Relaxed structures: Fm-3m Al(111) on R-3c Fe2O3(0001)

3 cells of Al(111) on 1 of Fe2O3(0001), with [1-21] along [1-210]; the film is strained by +2.5% and +2.5% in the plane and −1.8% along its normal. The learned potential PET-MAD placed the film on the substrate, for up to three pairs of terminations. DFT then relaxed up to 6 Å on each side of the interface, with the rest of the substrate held and the rest of the film rigid, and the same atoms of each slab alone.

The interface (Al18Fe20O30), relaxed in r2SCAN+rVV10:
68
Lattice="4.9925 0 0 -2.4963 4.3237 0 0 0 48" pbc="T T F"
Fe 0 0.001 6.523
O 3.224 0.063 6.648
O 0.94 1.501 6.649
O 3.326 2.761 6.649
Fe 0 2.882 7.531
Fe 2.496 1.441 7.891
O -0.773 1.544 8.883
O 1.544 2.88 8.884
O -0.77 4.221 8.885
Fe 2.496 4.323 9.75
Fe -0.001 2.882 10.293
O 3.458 0 11.13
O 0.767 1.329 11.13
O -1.729 2.995 11.13
Fe 2.496 1.441 11.965
Fe 0 0 12.577
O 1.729 0.113 13.413
O 4.03 1.441 13.413
O 1.729 2.77 13.413
Fe 0 2.882 14.248
Fe 2.496 1.441 14.86
O 0.767 1.554 15.696
O -1.534 2.882 15.696
O 0.767 4.211 15.696
Fe 0 0 16.531
Fe 0 2.882 17.143
O 1.534 0 17.979
O -0.767 1.329 17.979
O 1.729 2.995 17.979
Fe 2.496 1.441 18.814
Fe 0 0 19.426
O 3.263 0.113 20.262
O 0.962 1.441 20.262
O 3.263 2.77 20.262
Fe 0 2.882 21.097
Fe 2.496 1.441 21.709
O -0.767 1.554 22.544
O 1.534 2.882 22.544
O -0.767 4.211 22.544
Fe 2.5 4.311 23.376
Fe -0.008 2.856 23.981
O 0.963 4.274 24.809
O 0.733 1.316 24.87
O -1.71 2.986 24.86
Fe 2.528 1.415 25.569
Fe 4.924 0.047 26.258
O 1.687 0.194 27.263
O 3.928 1.443 27.274
O 1.664 2.888 27.27
Fe -0.112 2.881 28.029
Al 2.387 1.556 28.207
Al -1.45 3.139 30.3
Al 0.945 1.733 30.373
Al -0.734 1.67 32.549
Al 1.794 3.146 32.526
Al 1.798 0.247 32.55
Al 0.127 0.242 34.845
Al 2.624 1.683 34.845
Al 0.127 3.125 34.845
Al 3.456 0.242 37.101
Al 0.96 1.683 37.101
Al -1.537 3.125 37.101
Al 1.791 0.248 39.352
Al -0.705 1.689 39.352
Al 1.791 3.13 39.352
Al 0.122 0.252 41.636
Al 2.618 1.693 41.636
Al 0.122 3.134 41.636

The strained slab of Fm-3m Al(111) alone (Al18), relaxed in r2SCAN+rVV10:
18
Lattice="4.9925 0 0 -2.4963 4.3237 0 0 0 25.6" pbc="T T F"
Al 3.384 0.052 7.102
Al 0.888 1.493 7.102
Al -1.609 2.935 7.102
Al 1.729 0.07 9.398
Al -0.767 1.511 9.398
Al 1.729 2.952 9.398
Al 0.067 0.079 11.672
Al 2.564 1.52 11.672
Al 0.067 2.961 11.672
Al 3.396 0.079 13.927
Al 0.899 1.52 13.927
Al -1.597 2.961 13.927
Al 1.731 0.084 16.179
Al -0.766 1.525 16.179
Al 1.731 2.967 16.179
Al 0.062 0.088 18.463
Al 2.558 1.529 18.463
Al 0.062 2.97 18.463
